Crystal record: Cd2PAt (I-42d)

This crystal was built from Zn2PAt (I-42d; itself a constructed crystal) by replacing Zn by Cd.

The geometry is from r2SCAN (our DFT code, 620 eV cutoff) under symmetry constraints. Single-point runs followed with the hybrid HSE06 (our DFT code). Values from PBEsol (our DFT code) follow a separate relaxation.

Computing times, on virtual CPUs of a shared AMD EPYC server
Method | k-points | One run
r2SCAN (our DFT code) | 6×6×6 | 2.7 min on 1 CPU
PBEsol (our DFT code) | 6×6×6 | 1.7 min on 1 CPU
LAK (VASP) | 6×6×6 | not given
TASK (VASP) | 6×6×6 | not given
HSE06 (our DFT code) | 3×3×3 | 82 s on 2 CPUs
N12-SX (VASP) | 3×3×3 | not given
One run is the wall time to compute the 8-atom cell from scratch, at fixed geometry with those k-points, plus any analysis of its bands, orbitals and charges, which differs between methods.

The formation energy's elemental references include orthorhombic P. Spin-orbit coupling splits the 6p bands of At by 2 eV or more, so the gaps, masses and densities of states of a method without it are rough.

Property | Method and value
Band gap (eV) | r2SCAN gives 1.14, HSE06 gives 1.48, PBEsol gives 0.62
Formation energy (eV/atom) | r2SCAN gives −0.436, PBEsol gives −0.262
Volume per atom (Å³) | r2SCAN gives 33.31, PBEsol gives 32.13
Bulk modulus (GPa) | PBEsol gives 37
Harmonic-mean electron mass (m_e) | r2SCAN gives 0.102, PBEsol gives 0.063
Harmonic-mean hole mass (m_e) | r2SCAN gives 0.24, PBEsol gives 0.15

In r2SCAN the gap is direct; the valence edge is mainly P p and At p; the conduction edge is mainly Cd s and P s. TASK in the program VASP disagrees on the band gap, giving 2.07 eV.

At 0 K, r2SCAN finds no imaginary vibration at the zone centre.

The crystal is tetragonal (I-42d). Its primitive cell in fractional coordinates:
a, b, c = 7.812, 7.812, 7.812 Å; α, β, γ = 130.89°, 130.89°, 71.99°
P 0.75 0.25 0.5
P 0 0 0
Cd 0.7202 0.625 0.5952
Cd 0.375 0.9702 0.0952
Cd 0.0298 0.125 0.4048
Cd 0.875 0.2798 0.9048
At 0.25 0.75 0.5
At 0.5 0.5 0

Cd has 2 At at 3.19 and 2 P at 2.48 Å.